Relaxed structures from a DFT study of these cases:
- an O vacancy with added 2 H near the interface of amorphous Al2O3 on bixbyite In2O3(001)
- an O vacancy near the interface of amorphous Al2O3 on bixbyite In2O3(001)

They can include metastable forms and reference structures, such as a clean host or a free molecule. Learned potentials proposed many of the starting structures, and made any amorphous part.

A periodic cell (Al44H2In48O137, charge +3, net moment 1 μB), relaxed in r2SCAN:
231
Lattice="10.1571 0 0 0 10.1571 0 0 0 26.5713" pbc="T T T"
O 6.709 4.142 0.059
O 2.126 4.543 0.171
O 3.905 9.363 0.307
In 0.191 4.958 1.007
In 2.646 7.738 0.978
In 0.221 9.81 1.075
In 7.96 2.728 1.17
In 2.76 2.773 1.186
In 5.307 5.411 1.173
In 7.628 7.729 1.183
In 5.264 0.507 1.29
O 9.326 1.238 2.077
O 1.224 6.42 2.117
O 6.333 9.086 2.139
O 4.266 3.981 2.2
O 4.007 6.755 2.313
O 1.729 9.142 2.413
O 3.674 1.307 2.544
O 8.828 4.162 2.481
O 6.769 6.294 2.498
O 9.098 8.65 2.47
O 6.533 1.726 2.582
O 1.415 3.625 2.602
In 7.849 0.118 3.333
In 2.694 5.216 3.303
In 10.03 2.685 3.672
In 0.5 7.738 3.654
In 5.528 7.72 3.659
In 4.95 2.653 3.756
In 2.68 0.136 3.992
In 7.811 5.212 4.036
O 4.023 8.699 4.745
O 1.378 1.703 4.822
O 6.474 3.659 4.816
O 9.124 6.793 4.794
O 6.81 9.172 4.841
O 8.781 1.266 4.856
O 3.683 4.119 4.891
O 1.75 6.331 4.863
O 6.343 6.419 5.228
O 1.272 9.097 5.207
O 4.122 1.317 5.27
O 9.239 4.019 5.252
In 0.18 0.487 6.211
In 2.715 2.69 6.215
In 7.812 2.686 6.214
In 5.247 4.881 6.223
In 0.18 5.567 6.21
In 2.692 7.758 6.2
In 7.776 7.763 6.19
In 5.254 9.947 6.185
O 6.366 1.347 7.16
O 1.29 4.032 7.219
O 4.117 6.417 7.188
O 9.208 9.106 7.166
O 3.665 9.191 7.537
O 1.745 1.271 7.58
O 9.145 1.721 7.645
O 6.824 4.107 7.556
O 8.755 6.348 7.551
O 1.361 6.799 7.642
O 6.437 8.732 7.612
O 4.047 3.645 7.67
In 7.781 0.148 8.361
In 2.698 5.22 8.413
In 5.602 2.679 8.741
In 4.882 7.777 8.71
In 9.965 7.766 8.731
In 0.535 2.687 8.757
In 2.713 0.163 9.086
In 7.788 5.237 9.071
O 6.419 6.811 9.825
O 6.827 1.25 9.918
O 9.156 3.664 9.881
O 1.336 8.756 9.865
O 8.733 9.201 9.929
O 4.053 1.735 9.952
O 1.753 4.123 10.032
O 3.639 6.359 9.953
O 6.393 4.037 10.307
O 9.199 6.427 10.349
O 4.114 9.127 10.315
O 1.295 1.36 10.367
In 7.838 2.686 11.228
In 5.234 5.569 11.21
In 2.667 7.802 11.24
In 7.727 7.794 11.234
In 5.246 0.496 11.272
In 0.151 4.865 11.304
In 0.125 9.992 11.255
In 2.72 2.675 11.357
O 4.186 4.054 12.293
O 6.302 9.122 12.302
O 9.23 1.366 12.357
O 1.213 6.41 12.366
O 6.487 1.783 12.564
O 6.759 6.356 12.563
O 9.053 8.785 12.649
O 1.667 9.161 12.631
O 8.809 4.085 12.719
O 3.984 6.861 12.653
O 1.405 3.622 12.829
O 3.67 1.292 12.871
In 7.711 0.158 13.443
In 2.736 5.302 13.384
In 0.336 7.747 13.741
In 5.051 2.665 13.809
In 5.5 7.686 13.819
In 10.055 2.629 13.922
In 7.748 5.27 14.068
In 2.615 10.13 14.212
H 2.69 3.207 14.694
O 8.85 6.888 14.808
O 3.44 3.802 14.858
O 4.288 9.152 14.909
O 6.574 3.684 15.03
O 6.936 8.93 15.015
O 6.115 1.29 15.148
O 8.823 1.029 15.155
O 1.274 1.37 15.158
O 5.962 6.166 15.246
O 2.314 6.24 15.291
O 1.115 8.826 15.406
O 9.055 3.652 15.584
Al 7.582 2.278 15.739
Al 5.607 9.913 15.774
Al 8.048 7.963 15.988
Al 0.049 0.115 16.112
Al 6.035 4.815 16.336
O 1.417 3.893 16.419
Al 2.933 4.912 16.404
H 3.371 1.64 16.628
Al 1.579 7.211 16.683
Al 9.966 4.63 16.827
Al 1.835 2.174 16.873
O 9.141 9.025 16.913
O 4.548 4.212 17.095
O 0.003 6.394 17.096
O 7.493 4.841 17.419
O 7.084 7.545 17.385
O 7.291 2.111 17.481
O 5.654 9.866 17.494
O 0.598 1.075 17.578
O 2.711 6.086 17.75
O 1.372 8.479 17.976
Al 9.792 8.202 18.423
O 9.7 3.937 18.505
Al 7.578 6.261 18.469
Al 6.457 0.882 18.625
O 2.341 2.946 18.552
Al 4.102 3.263 18.565
Al 7.965 3.329 18.603
Al 5.88 8.323 18.587
O 4.132 8.047 18.91
Al 2.569 8.762 19.241
Al 0.714 0.763 19.345
O 4.939 1.837 19.3
Al 3.447 6.324 19.407
O 6.177 6.641 19.426
O 8.879 6.974 19.484
Al 1.044 3.663 19.563
O 6.782 9.511 19.596
O 9.691 9.592 19.639
O 2.427 0.294 19.708
O 6.83 4.028 19.729
O 4.197 4.617 19.688
O 7.68 1.63 19.881
O 2.063 7.365 20.191
O 0.286 2.213 20.293
O 1.829 4.845 20.636
Al 5.86 5.373 20.642
Al 3.916 1.041 20.746
Al 8.181 9.921 20.667
Al 6.474 2.65 20.915
O 4.275 6.351 21.204
Al 8.452 6.837 21.287
O 3.065 2.464 21.505
Al 3.614 4.26 21.519
Al 1.467 6.39 21.532
O 5.559 1.252 21.676
Al 9.319 2.348 21.725
O 3.709 9.522 21.742
O 5.406 3.973 21.8
O 7.179 5.772 21.818
O 7.855 8.447 21.79
O 9.079 0.606 22.043
O 9.931 6.172 22.02
O 7.779 3.064 22.058
Al 3.951 7.768 22.196
O 0.22 3.44 22.648
O 2.325 7.348 22.787
O 1.438 0.937 22.93
Al 1.908 2.811 22.948
Al 6.838 4.262 23.105
O 2.815 4.469 23.096
Al 2.893 10.148 23.183
Al 10.104 0.066 23.405
Al 5.697 1.192 23.433
Al 9.878 4.998 23.448
Al 6.964 8.356 23.353
O 5.219 7.846 23.473
O 0.049 8.559 23.945
O 6.886 10.062 23.991
O 4.083 0.909 24.092
O 6.178 2.727 24.112
O 8.316 4.709 24.165
O 5.909 5.363 24.27
O 0.876 5.823 24.523
O 7.864 7.346 24.456
Al 1.718 7.629 24.53
O 2.519 9.269 24.614
O 1.753 2.982 24.714
O 9.475 1.062 24.787
Al 4.917 6.701 24.883
Al 2.484 4.782 24.97
O 3.192 6.687 25.284
Al 7.892 0.424 25.39
Al 7.421 5.706 25.396
Al 9.379 7.79 25.4
Al 0.502 2.174 25.616
O 4.303 4.381 25.605
Al 3.237 0.392 25.742
Al 5.555 3.007 25.733
O 6.028 6.825 26.317
O 0.879 8.02 26.284
O 8.564 9.199 26.319
O 6.861 1.401 26.404
O 4.269 1.881 26.462
O 8.799 6.348 26.543
O 1.607 1.065 26.558
O 9.667 3.229 26.557

A periodic cell (Al44H2In48O137, charge +4), relaxed in r2SCAN:
231
Lattice="10.1571 0 0 0 10.1571 0 0 0 26.5713" pbc="T T T"
O 6.734 4.176 0.035
O 8.816 6.364 0.015
O 2.224 4.531 0.113
O 3.949 9.364 0.272
In 0.285 4.943 1.006
In 2.661 7.751 0.988
In 0.258 9.832 1.08
In 8.016 2.745 1.188
In 2.798 2.785 1.181
In 5.369 5.438 1.248
In 7.702 7.766 1.245
In 5.272 0.513 1.304
O 9.362 1.261 2.066
O 1.27 6.434 2.108
O 6.359 9.102 2.138
O 4.308 3.989 2.188
O 4.047 6.778 2.321
O 1.77 9.158 2.407
O 3.698 1.322 2.536
O 8.87 4.185 2.476
O 6.823 6.324 2.509
O 9.148 8.693 2.494
O 6.561 1.745 2.558
O 1.448 3.651 2.577
In 2.731 5.233 3.322
In 7.876 0.15 3.351
In 10.071 2.711 3.687
In 5.558 7.749 3.689
In 0.541 7.752 3.67
In 4.983 2.664 3.767
In 2.709 0.153 4.005
In 7.855 5.225 4.057
O 1.412 1.723 4.818
O 6.51 3.674 4.809
O 9.154 6.813 4.793
O 4.044 8.719 4.751
O 6.837 9.192 4.842
O 8.816 1.294 4.852
O 3.717 4.128 4.883
O 1.779 6.348 4.863
O 6.373 6.432 5.225
O 1.299 9.117 5.205
O 4.151 1.332 5.264
O 9.274 4.036 5.254
In 0.207 0.502 6.222
In 2.743 2.703 6.228
In 7.839 2.703 6.227
In 5.275 4.898 6.234
In 0.206 5.585 6.226
In 2.715 7.775 6.216
In 7.803 7.779 6.202
In 5.275 9.964 6.204
O 6.39 1.363 7.16
O 1.315 4.043 7.218
O 4.139 6.431 7.186
O 9.232 9.12 7.167
O 3.685 9.209 7.54
O 1.768 1.283 7.578
O 9.169 1.732 7.643
O 6.846 4.121 7.554
O 8.774 6.357 7.551
O 1.381 6.814 7.643
O 6.456 8.745 7.611
O 4.073 3.659 7.665
In 7.802 0.161 8.37
In 2.718 5.23 8.421
In 4.9 7.79 8.72
In 9.981 7.775 8.743
In 0.553 2.699 8.765
In 5.618 2.687 8.75
In 2.724 0.172 9.096
In 7.804 5.247 9.079
O 6.434 6.817 9.824
O 6.838 1.258 9.918
O 9.165 3.668 9.881
O 1.349 8.765 9.868
O 8.747 9.206 9.932
O 4.063 1.744 9.951
O 1.766 4.13 10.031
O 3.653 6.37 9.952
O 6.404 4.044 10.306
O 9.211 6.433 10.349
O 4.123 9.134 10.317
O 1.303 1.365 10.366
In 7.847 2.691 11.235
In 5.243 5.572 11.213
In 2.674 7.808 11.245
In 7.735 7.799 11.239
In 5.254 0.502 11.276
In 0.158 4.868 11.308
In 0.134 9.998 11.264
In 2.727 2.679 11.361
O 4.19 4.057 12.293
O 6.307 9.125 12.302
O 9.235 1.367 12.363
O 1.217 6.414 12.364
O 6.493 1.786 12.568
O 6.764 6.36 12.562
O 1.667 9.16 12.638
O 8.813 4.088 12.72
O 3.988 6.862 12.653
O 9.057 8.786 12.654
O 1.406 3.623 12.83
O 3.669 1.292 12.87
In 7.713 0.157 13.448
In 2.739 5.307 13.38
In 0.334 7.742 13.745
In 5.047 2.664 13.808
In 5.501 7.692 13.816
In 10.054 2.632 13.925
In 7.746 5.27 14.067
In 2.613 10.132 14.214
H 2.679 3.214 14.676
O 8.847 6.883 14.819
O 3.428 3.805 14.856
O 4.279 9.148 14.911
O 6.564 3.683 15.026
O 6.929 8.93 15.022
O 8.817 1.027 15.162
O 6.103 1.288 15.153
O 1.27 1.365 15.163
O 5.962 6.171 15.242
O 2.289 6.24 15.289
O 1.105 8.817 15.42
O 9.043 3.657 15.585
Al 7.57 2.275 15.735
Al 5.596 9.91 15.777
Al 8.03 7.954 15.995
Al 0.033 0.103 16.117
Al 6.018 4.816 16.323
O 1.403 3.89 16.425
Al 2.914 4.913 16.395
H 3.373 1.652 16.64
Al 1.563 7.222 16.676
Al 9.955 4.636 16.822
Al 1.824 2.165 16.863
O 9.126 9.014 16.925
O 4.533 4.219 17.089
O 10.142 6.403 17.12
O 7.466 4.838 17.421
O 7.058 7.537 17.395
O 7.273 2.108 17.479
O 5.63 9.858 17.502
O 0.59 1.065 17.58
O 2.684 6.082 17.747
O 1.363 8.469 17.993
Al 9.783 8.165 18.421
Al 4.086 3.254 18.543
O 9.677 3.929 18.495
Al 7.553 6.254 18.474
Al 6.457 0.868 18.616
O 2.329 2.928 18.552
Al 7.94 3.343 18.582
Al 5.857 8.314 18.596
O 4.113 8.021 18.937
Al 0.7 0.742 19.338
O 4.944 1.851 19.315
Al 2.55 8.743 19.263
Al 3.397 6.302 19.405
Al 1.016 3.645 19.533
O 6.181 6.646 19.469
O 8.858 6.944 19.5
O 6.766 9.5 19.6
O 9.681 9.567 19.645
O 2.419 0.281 19.719
O 6.816 4.031 19.731
O 4.176 4.607 19.678
O 7.674 1.615 19.878
O 2.039 7.349 20.226
O 0.276 2.197 20.294
O 1.791 4.83 20.604
Al 5.819 5.354 20.64
Al 3.891 1.032 20.735
Al 8.171 9.891 20.66
Al 6.431 2.619 20.868
O 4.234 6.31 21.221
Al 8.394 6.796 21.284
O 3.039 2.454 21.511
Al 3.569 4.257 21.492
Al 1.431 6.346 21.556
O 5.536 1.221 21.663
Al 9.271 2.326 21.686
O 5.361 3.934 21.792
O 7.837 8.417 21.798
O 3.692 9.497 21.754
O 7.095 5.761 21.889
O 9.044 0.59 22.046
O 7.741 3.057 22.016
O 9.875 6.133 22.032
Al 3.906 7.741 22.189
O 0.134 3.412 22.677
O 2.287 7.329 22.813
O 1.417 0.926 22.924
Al 1.845 2.806 22.907
O 2.701 4.509 23.035
Al 6.782 4.188 23.062
Al 2.88 10.15 23.178
Al 10.083 0.063 23.395
Al 5.698 1.153 23.407
Al 6.964 8.329 23.358
Al 9.778 4.979 23.459
O 5.213 7.805 23.472
O 0.015 8.556 23.953
O 6.878 10.031 24.005
O 4.091 0.893 24.09
O 6.242 2.672 24.083
O 8.166 4.73 24.174
O 5.449 5.181 24.306
O 0.791 5.8 24.542
O 7.825 7.307 24.49
Al 1.678 7.65 24.537
O 2.513 9.269 24.614
O 1.763 2.976 24.679
O 9.481 1.056 24.795
Al 2.408 4.786 24.899
Al 4.846 6.809 24.924
O 4.545 4.368 25.199
O 3.143 6.676 25.307
Al 7.897 0.425 25.384
Al 9.361 7.796 25.413
Al 7.461 5.698 25.521
Al 0.521 2.173 25.601
Al 3.255 0.403 25.726
Al 5.69 2.906 25.736
O 6.016 6.763 26.281
O 0.868 8.037 26.289
O 8.548 9.204 26.33
O 6.886 1.454 26.383
O 4.307 1.924 26.443
O 1.64 1.08 26.548
O 9.69 3.259 26.522

A periodic cell (Al44H2In48O137, charge +4), relaxed in r2SCAN:
231
Lattice="10.1571 0 0 0 10.1571 0 0 0 26.5713" pbc="T T T"
O 8.805 6.34 0.012
O 6.535 4.074 0.073
O 1.956 4.519 0.285
O 3.873 9.47 0.305
In 2.675 7.782 0.957
In 7.869 2.693 1.111
In 0.08 4.954 1.109
In 0.208 9.841 1.061
In 5.283 0.562 1.225
In 2.705 2.781 1.226
In 7.601 7.76 1.151
In 5.353 5.427 1.271
O 9.304 1.242 2.074
O 1.204 6.447 2.124
O 6.299 9.097 2.122
O 4.208 4.018 2.211
O 4.001 6.786 2.325
O 1.715 9.171 2.393
O 3.658 1.325 2.519
O 8.73 4.122 2.481
O 6.793 6.337 2.525
O 9.072 8.665 2.458
O 6.5 1.737 2.596
O 1.366 3.628 2.674
In 7.815 0.118 3.301
In 2.655 5.238 3.289
In 5.509 7.75 3.648
In 0.47 7.753 3.629
In 4.913 2.658 3.738
In 9.97 2.66 3.66
In 2.659 0.142 3.963
In 7.78 5.207 4.046
O 3.996 8.71 4.745
O 1.337 1.68 4.81
O 6.431 3.657 4.816
O 9.101 6.79 4.785
O 6.786 9.179 4.838
O 8.734 1.246 4.857
O 3.644 4.121 4.887
O 1.721 6.33 4.864
O 6.306 6.422 5.228
O 1.245 9.087 5.192
O 4.093 1.318 5.26
O 9.195 4.005 5.252
In 0.144 0.468 6.18
In 2.67 2.681 6.177
In 7.768 2.668 6.19
In 5.205 4.876 6.195
In 0.152 5.557 6.172
In 2.661 7.752 6.169
In 7.746 7.758 6.162
In 5.222 9.942 6.161
O 6.328 1.328 7.166
O 1.245 4.017 7.193
O 4.085 6.408 7.174
O 9.178 9.094 7.161
O 6.773 4.084 7.546
O 8.721 6.332 7.531
O 3.64 9.17 7.53
O 1.706 1.251 7.559
O 9.092 1.697 7.637
O 1.334 6.788 7.627
O 6.41 8.721 7.607
O 3.998 3.63 7.657
In 7.744 0.13 8.342
In 2.662 5.206 8.361
In 0.486 2.662 8.704
In 5.549 2.655 8.7
In 9.935 7.746 8.684
In 4.855 7.758 8.677
In 2.686 0.127 9.046
In 7.752 5.214 9.025
O 6.389 6.791 9.813
O 6.772 1.208 9.938
O 4.034 1.678 9.906
O 9.107 3.641 9.853
O 3.603 6.328 9.926
O 1.314 8.705 9.866
O 8.699 9.178 9.92
O 1.712 4.103 9.981
O 1.269 1.313 10.32
O 6.348 4.01 10.289
O 9.167 6.421 10.315
O 4.092 9.083 10.329
In 2.682 2.631 11.243
In 7.75 2.659 11.18
In 0.123 4.868 11.204
In 5.2 5.557 11.157
In 2.648 7.742 11.217
In 7.71 7.775 11.196
In 0.118 9.935 11.197
In 5.219 0.457 11.266
O 9.183 1.325 12.187
O 4.12 4.01 12.154
O 1.177 6.353 12.37
O 6.301 9.099 12.354
O 6.758 6.348 12.543
O 8.741 4.115 12.643
O 3.964 6.796 12.646
O 6.462 1.74 12.681
O 1.356 3.536 12.734
O 9.067 8.728 12.661
O 1.657 9.111 12.66
O 3.669 1.236 12.782
In 2.695 5.192 13.338
In 7.777 0.128 13.401
In 9.934 2.669 13.678
In 4.954 2.758 13.709
In 5.498 7.639 13.777
In 0.358 7.708 13.769
In 7.802 5.336 14.041
In 2.771 10.042 14.12
O 3.511 3.895 14.797
O 8.766 1.326 14.896
H 2.587 2.429 14.947
O 6.626 3.601 15.002
O 8.888 6.914 14.953
O 4.297 8.954 14.992
O 2.241 6.238 15.213
O 6.083 6.171 15.223
O 6.982 9.094 15.153
O 5.178 1.352 15.44
O 2.118 1.638 15.357
O 1.282 8.826 15.413
O 9.193 3.868 15.497
Al 7.913 2.594 15.751
Al 5.523 9.821 15.894
Al 7.962 7.937 16.123
H 5.232 1.981 16.17
Al 3.026 4.879 16.241
Al 6.092 4.784 16.275
O 1.43 4.005 16.475
Al 1.794 7.164 16.668
Al 9.991 4.774 16.843
Al 0.486 9.623 16.755
Al 1.629 2.329 16.943
O 4.644 4.071 17.038
O 9.176 8.793 17.128
O 7.584 4.861 17.313
O 0.228 6.448 17.302
O 7.339 2.149 17.356
O 6.986 7.437 17.506
O 0.663 1.002 17.598
O 2.937 6.105 17.612
O 5.691 9.89 17.61
O 1.493 8.57 17.909
O 9.756 3.859 18.401
O 2.448 2.832 18.453
Al 6.588 0.944 18.643
Al 4.184 3.302 18.566
Al 7.978 3.378 18.59
Al 9.949 7.811 18.579
Al 7.422 6.088 18.675
Al 5.934 8.358 18.735
O 4.156 8.045 18.974
O 5.033 1.906 19.303
Al 0.764 0.675 19.444
Al 3.344 6.259 19.397
Al 2.632 8.753 19.364
Al 1.075 3.613 19.47
O 6.998 4.426 19.633
O 4.291 4.668 19.612
O 8.883 6.769 19.564
O 6.974 9.619 19.635
O 2.491 0.306 19.716
O 6.24 6.863 19.724
O 9.858 9.396 19.697
O 7.678 1.963 19.751
O 1.943 7.334 20.142
O 0.313 2.177 20.218
O 1.914 4.904 20.262
Al 3.974 1.051 20.779
Al 5.887 5.502 20.793
Al 8.359 9.602 20.762
Al 6.441 2.694 20.923
O 4.175 6.332 21.221
O 3.083 2.502 21.445
Al 3.636 4.267 21.384
Al 8.571 6.673 21.386
Al 9.268 2.312 21.619
O 5.584 1.27 21.671
O 5.4 3.988 21.721
Al 1.663 6.191 21.671
O 3.738 9.527 21.732
O 7.263 5.687 21.923
O 7.935 8.283 21.858
O 9.114 0.559 21.957
O 7.752 3.022 22.048
O 10.075 6.065 22.05
Al 3.985 7.771 22.268
O 0.163 3.412 22.495
O 2.494 4.696 22.679
Al 1.839 2.879 22.837
O 2.352 7.431 22.813
O 1.454 0.99 22.868
Al 2.9 0.028 23.17
Al 6.987 4.23 23.185
Al 10.138 0.093 23.404
Al 6.954 8.253 23.418
Al 5.74 1.181 23.454
Al 9.996 4.934 23.494
O 5.232 7.725 23.5
O 0.076 8.591 23.935
O 4.092 0.964 24.043
O 6.911 10.014 23.951
O 6.173 2.736 24.12
O 8.462 4.63 24.232
O 6.128 5.366 24.224
O 7.959 7.319 24.474
O 1.628 3.193 24.591
O 0.874 5.911 24.581
Al 1.74 7.735 24.552
O 2.49 9.381 24.618
O 9.472 1.099 24.737
Al 4.84 6.337 24.939
Al 2.343 4.917 25.201
O 4.112 4.582 25.326
Al 7.924 0.365 25.374
Al 7.486 5.736 25.364
O 3.136 6.814 25.407
Al 9.446 7.766 25.415
Al 0.462 2.271 25.584
Al 5.293 3.275 25.569
Al 3.229 0.491 25.734
O 6.018 6.744 26.314
O 0.891 8.093 26.297
O 8.612 9.164 26.296
O 4.229 2.007 26.396
O 1.594 1.178 26.496
O 6.919 1.209 26.474
O 9.587 3.237 26.563

A periodic cell (Al44H2In48O137, charge +4), relaxed in r2SCAN:
231
Lattice="10.1571 0 0 0 10.1571 0 0 0 26.5713" pbc="T T T"
O 8.811 6.359 -0.001
O 6.555 4.099 0.066
O 1.98 4.546 0.295
O 3.894 9.485 0.307
In 2.691 7.798 0.951
In 7.894 2.719 1.097
In 0.095 4.982 1.089
In 7.614 7.777 1.145
In 0.225 9.856 1.058
In 5.303 0.582 1.222
In 2.721 2.797 1.226
In 5.36 5.445 1.254
O 9.322 1.262 2.069
O 1.216 6.463 2.125
O 6.316 9.116 2.122
O 4.228 4.035 2.21
O 4.016 6.803 2.323
O 1.732 9.185 2.395
O 3.68 1.342 2.522
O 8.754 4.143 2.47
O 6.804 6.351 2.518
O 9.086 8.682 2.457
O 6.521 1.759 2.593
O 1.389 3.642 2.677
In 7.833 0.138 3.292
In 2.671 5.255 3.28
In 9.989 2.677 3.649
In 0.488 7.773 3.623
In 5.527 7.765 3.64
In 4.933 2.676 3.732
In 2.679 0.159 3.958
In 7.799 5.225 4.032
O 4.019 8.727 4.742
O 1.356 1.698 4.808
O 6.452 3.677 4.812
O 9.121 6.806 4.78
O 6.807 9.198 4.836
O 8.754 1.263 4.853
O 3.663 4.141 4.887
O 1.743 6.347 4.861
O 9.215 4.023 5.244
O 6.327 6.441 5.224
O 1.267 9.104 5.191
O 4.113 1.337 5.26
In 0.165 0.487 6.17
In 2.69 2.701 6.17
In 7.789 2.686 6.178
In 5.226 4.894 6.187
In 0.175 5.574 6.16
In 2.686 7.768 6.16
In 7.768 7.775 6.154
In 5.244 9.959 6.152
O 6.35 1.344 7.162
O 1.265 4.037 7.192
O 4.109 6.424 7.174
O 9.203 9.112 7.153
O 6.796 4.101 7.539
O 8.748 6.352 7.527
O 3.664 9.186 7.527
O 1.724 1.271 7.556
O 9.11 1.718 7.633
O 1.363 6.806 7.62
O 6.434 8.737 7.604
O 4.016 3.65 7.658
In 7.768 0.147 8.331
In 2.683 5.227 8.358
In 0.502 2.685 8.696
In 5.57 2.669 8.687
In 4.88 7.774 8.67
In 9.97 7.765 8.671
In 2.705 0.144 9.036
In 7.785 5.224 9.013
O 6.418 6.801 9.808
O 6.8 1.222 9.936
O 4.052 1.695 9.9
O 9.13 3.662 9.861
O 3.625 6.349 9.93
O 1.345 8.719 9.873
O 8.729 9.193 9.904
O 1.724 4.128 9.981
O 1.289 1.335 10.309
O 6.371 4.019 10.274
O 9.216 6.434 10.307
O 4.116 9.099 10.322
In 5.221 5.556 11.135
In 5.238 0.472 11.242
In 2.692 2.659 11.228
In 7.768 2.683 11.179
In 0.15 4.882 11.224
In 2.686 7.766 11.231
In 7.763 7.773 11.169
In 0.139 9.96 11.18
O 4.125 4.023 12.125
O 9.207 1.354 12.174
O 6.328 9.096 12.328
O 1.23 6.366 12.384
O 6.843 6.292 12.509
O 9.09 8.762 12.639
O 6.445 1.75 12.667
O 8.768 4.12 12.664
O 4.022 6.83 12.661
O 1.673 9.151 12.665
O 3.669 1.244 12.768
O 1.385 3.541 12.764
In 7.793 0.168 13.348
In 2.747 5.207 13.371
In 9.952 2.682 13.702
In 4.93 2.773 13.702
In 5.657 7.578 13.7
In 0.375 7.725 13.753
In 2.664 0.048 14.12
In 7.823 5.301 14.098
O 3.678 4.018 14.808
O 8.737 1.35 14.87
O 8.851 6.983 14.871
O 6.595 3.537 15.029
O 4.217 8.837 15.024
O 6.92 9.111 15.079
O 6.063 6.128 15.221
O 2.355 6.227 15.264
H 3.688 8.077 15.332
O 4.949 1.236 15.382
O 1.349 8.6 15.438
O 9.143 3.901 15.522
O 1.718 1.016 15.697
Al 7.9 2.58 15.784
Al 5.513 9.796 15.901
H 4.917 1.866 16.116
Al 8.072 8.081 16.051
Al 6.02 4.723 16.278
Al 3.032 4.827 16.279
O 1.43 3.899 16.395
Al 0.699 9.818 16.637
Al 1.709 7.138 16.678
Al 10.034 4.726 16.856
Al 1.578 2.239 16.993
O 9.3 8.962 16.976
O 4.604 4.023 17.096
O 0.132 6.444 17.239
O 7.315 2.101 17.369
O 7.48 4.828 17.374
O 7.103 7.574 17.422
O 5.657 9.863 17.587
O 2.84 6.049 17.665
O 0.52 1.062 17.797
O 1.484 8.594 17.917
O 9.73 3.857 18.417
O 2.417 2.846 18.468
Al 7.525 6.211 18.496
Al 9.892 7.991 18.498
Al 4.162 3.258 18.623
Al 7.962 3.29 18.626
Al 6.544 0.895 18.663
Al 5.902 8.32 18.701
O 4.139 8.043 18.934
O 4.975 1.811 19.284
Al 3.291 6.222 19.436
Al 2.622 8.76 19.364
Al 0.708 0.695 19.537
Al 1.062 3.618 19.501
O 6.204 6.7 19.497
O 8.889 6.847 19.499
O 6.883 9.545 19.641
O 6.857 4.117 19.705
O 4.253 4.617 19.681
O 9.779 9.423 19.72
O 2.448 0.3 19.773
O 7.712 1.793 19.773
O 1.984 7.36 20.198
O 0.317 2.225 20.321
O 1.866 4.939 20.272
Al 5.897 5.426 20.695
Al 3.983 1.042 20.792
Al 8.283 9.692 20.764
Al 6.501 2.704 20.918
O 4.235 6.352 21.202
Al 8.576 6.73 21.338
O 3.112 2.506 21.486
Al 3.693 4.257 21.461
O 5.609 1.289 21.67
Al 9.314 2.324 21.73
Al 1.658 6.212 21.682
O 3.768 9.536 21.746
O 5.434 3.997 21.802
O 7.281 5.696 21.803
O 7.899 8.319 21.838
O 9.127 0.562 21.998
O 10.063 6.104 22.045
O 7.785 3.021 22.075
Al 4.005 7.774 22.256
O 0.188 3.436 22.605
O 2.516 4.713 22.699
O 2.38 7.431 22.831
O 1.469 0.994 22.877
Al 1.871 2.889 22.872
Al 6.954 4.263 23.148
Al 2.921 0.033 23.178
Al 0.009 0.083 23.419
Al 6.951 8.287 23.416
Al 5.753 1.211 23.454
Al 9.968 4.989 23.495
O 5.229 7.769 23.517
O 0.096 8.581 23.939
O 6.926 10.045 23.956
O 4.112 0.968 24.055
O 6.18 2.761 24.131
O 8.434 4.672 24.21
O 6.126 5.425 24.186
O 7.964 7.355 24.467
O 1.731 3.159 24.634
O 0.889 5.904 24.585
Al 1.755 7.744 24.559
O 2.488 9.4 24.63
O 9.505 1.101 24.749
Al 4.848 6.38 24.932
Al 2.369 4.915 25.203
Al 7.479 5.768 25.343
Al 7.942 0.388 25.372
O 4.144 4.615 25.354
O 3.145 6.835 25.421
Al 9.451 7.785 25.416
Al 0.5 2.277 25.586
Al 5.308 3.289 25.579
Al 3.246 0.506 25.737
O 6.031 6.77 26.309
O 0.897 8.103 26.304
O 8.623 9.184 26.299
O 4.245 2.024 26.404
O 1.611 1.183 26.523
O 6.94 1.231 26.476
O 9.615 3.259 26.543
